Relaxed crystal structures

Na3Al(HPO4)(PO4)(OH) (C2/m), relaxed in r2SCAN:
{"group": "C2/m", "cell": {"a": 15.232, "b": 7.045, "c": 7.017, "beta": 96.66}, "sites": [["Na", "4e", 0.25, 0.25, 0], ["Na", "4h", 0, 0.2349, 0.5], ["Na", "4i", 0.3874, 0, 0.7866], ["Al", "4f", 0.25, 0.25, 0.5], ["H", "4i", 0.0612, 0, 0.8971], ["H", "4i", 0.1916, 0, 0.6789], ["P", "4i", 0.1201, 0, 0.2069], ["P", "4i", 0.3782, 0, 0.2752], ["O", "4i", 0.0264, 0, 0.2604], ["O", "4i", 0.1197, 0, 0.979], ["O", "4i", 0.2415, 0, 0.6059], ["O", "4i", 0.3338, 0, 0.0697], ["O", "4i", 0.4781, 0, 0.2876], ["O", "8j", 0.1511, 0.321, 0.6163], ["O", "8j", 0.1715, 0.1799, 0.2733]]}

NaMgPO4 (Pnma), relaxed in r2SCAN:
{"group": "Pnma", "cell": {"a": 8.864, "b": 6.73, "c": 5.013}, "sites": [["Na", "4c", 0.3525, 0.25, 0.9737], ["Mg", "4a", 0, 0, 0], ["P", "4c", 0.1775, 0.25, 0.4665], ["O", "4c", 0.118, 0.25, 0.7574], ["O", "4c", 0.3536, 0.25, 0.4536], ["O", "8d", 0.1214, 0.0655, 0.3194]]}

Na2CaMg(PO4)2 (P21/c), relaxed in r2SCAN:
{"group": "P2_1/a", "cell": {"a": 13.393, "b": 5.184, "c": 9.086, "beta": 91.2}, "sites": [["Ca", "4e", 0.2487, 0.1842, 0.2218], ["Na", "4e", 0.0861, 0.2192, 0.9125], ["Na", "4e", 0.1129, 0.7173, 0.4214], ["Mg", "4e", 0.0039, 0.2608, 0.2558], ["P", "4e", 0.1255, 0.2235, 0.5883], ["P", "4e", 0.1354, 0.7288, 0.0779], ["O", "4e", 0.1011, 0.1856, 0.4231], ["O", "4e", 0.048, 0.4049, 0.6561], ["O", "4e", 0.1196, 0.9568, 0.6675], ["O", "4e", 0.2283, 0.3465, 0.6084], ["O", "4e", 0.0906, 0.6795, 0.9222], ["O", "4e", 0.1206, 0.4879, 0.1739], ["O", "4e", 0.0805, 0.9619, 0.1454], ["O", "4e", 0.2457, 0.7968, 0.065]]}

Na3Al2(PO4)3 (Ia-3d), relaxed in r2SCAN:
{"group": "Ia-3d", "cell": {"a": 11.583}, "sites": [["Na", "24c", 0.125, 0, 0.25], ["Al", "16a", 0, 0, 0], ["P", "24d", 0.375, 0, 0.25], ["O", "96h", 0.0431, 0.043, 0.6536]]}

Na2LiAl2(PO4)3 (I41/acd), relaxed in r2SCAN:
{"group": "I4_1/acd", "origin": 2, "cell": {"a": 11.572, "c": 11.39}, "sites": [["Na", "16e", 0.1252, 0, 0.25], ["Li", "8b", 0, 0.25, 0.125], ["Al", "16c", 0, 0, 0], ["P", "16e", 0.3749, 0, 0.25], ["P", "8a", 0, 0.25, 0.375], ["O", "32g", 0.0429, 0.0445, 0.6532], ["O", "32g", 0.6539, 0.0435, 0.045], ["O", "32g", 0.0422, 0.6548, 0.0395]]}

Na2CaAl2SiO4(PO4)2 (I41/acd), relaxed in r2SCAN:
{"group": "I4_1/acd", "origin": 2, "cell": {"a": 11.647, "c": 11.789}, "sites": [["Na", "16e", 0.1266, 0, 0.25], ["Ca", "8b", 0, 0.25, 0.125], ["Al", "16c", 0, 0, 0], ["P", "16e", 0.3751, 0, 0.25], ["Si", "8a", 0, 0.25, 0.375], ["O", "32g", 0.0431, 0.0442, 0.6552], ["O", "32g", 0.6543, 0.0448, 0.0431], ["O", "32g", 0.0427, 0.6492, 0.0368]]}

Na2MgAl2SiO4(PO4)2 (I41/acd), relaxed in r2SCAN:
{"group": "I4_1/acd", "origin": 2, "cell": {"a": 11.613, "c": 11.42}, "sites": [["Na", "16e", 0.1265, 0, 0.25], ["Mg", "8b", 0, 0.25, 0.125], ["Al", "16c", 0, 0, 0], ["P", "16e", 0.3745, 0, 0.25], ["Si", "8a", 0, 0.25, 0.375], ["O", "32g", 0.0432, 0.0462, 0.654], ["O", "32g", 0.6546, 0.0451, 0.0466], ["O", "32g", 0.0418, 0.6524, 0.029]]}

Na2SrAl2SiO4(PO4)2 (I41/acd), relaxed in r2SCAN:
{"group": "I4_1/acd", "origin": 2, "cell": {"a": 11.708, "c": 12.076}, "sites": [["Na", "16e", 0.1258, 0, 0.25], ["Sr", "8b", 0, 0.25, 0.125], ["Al", "16c", 0, 0, 0], ["P", "16e", 0.3745, 0, 0.25], ["Si", "8a", 0, 0.25, 0.375], ["O", "32g", 0.0442, 0.041, 0.6561], ["O", "32g", 0.6538, 0.0439, 0.0397], ["O", "32g", 0.0428, 0.6475, 0.0412]]}

Na2CaAl2SiO4(PO4)2 (Cc), relaxed in r2SCAN:
{"group": "Cc", "cell": {"a": 15.034, "b": 8.533, "c": 8.621, "beta": 125.1}, "sites": [["Na", "4a", 0, 0.059, 0], ["Na", "4a", 0.0657, 0.2734, 0.7419], ["Ca", "4a", 0.3032, 0.106, 0.9791], ["Al", "4a", 0.2075, 0.2509, 0.1827], ["Al", "4a", 0.4157, 0.2493, 0.804], ["Si", "4a", 0.1655, 0.1138, 0.4964], ["P", "4a", 0.3118, 0.4639, 0.0006], ["P", "4a", 0.4565, 0.1078, 0.4871], ["O", "4a", 0.0584, 0.3177, 0.0229], ["O", "4a", 0.0585, 0.1856, 0.4684], ["O", "4a", 0.1605, 0.0804, 0.0068], ["O", "4a", 0.1821, 0.1298, 0.3269], ["O", "4a", 0.2302, 0.3547, 0.0023], ["O", "4a", 0.253, 0.4305, 0.3284], ["O", "4a", 0.2744, 0.176, 0.6926], ["O", "4a", 0.3591, 0.1752, 0.2976], ["O", "4a", 0.3817, 0.4419, 0.6834], ["O", "4a", 0.393, 0.3518, 0.9974], ["O", "4a", 0.4368, 0.1369, 0.6408], ["O", "4a", 0.4595, 0.0716, 0.9764]]}

Na2CaAl2SiO4(PO4)2 (Ibca), relaxed in r2SCAN:
{"group": "Ibca", "cell": {"a": 11.697, "b": 11.621, "c": 11.754}, "sites": [["Na", "8c", 0.1281, 0, 0.25], ["Na", "8d", 0.25, 0.1214, 0], ["Ca", "8e", 0, 0.25, 0.1255], ["Al", "8a", 0, 0, 0], ["Al", "8b", 0.25, 0.25, 0.25], ["Si", "8c", 0.376, 0, 0.25], ["P", "8d", 0.25, 0.3738, 0], ["P", "8e", 0, 0.25, 0.375], ["O", "16f", 0.0356, 0.0454, 0.6485], ["O", "16f", 0.79, 0.8972, 0.208], ["O", "16f", 0.654, 0.0466, 0.0426], ["O", "16f", 0.7949, 0.291, 0.5943], ["O", "16f", 0.0438, 0.6555, 0.0433], ["O", "16f", 0.4057, 0.2941, 0.2058]]}
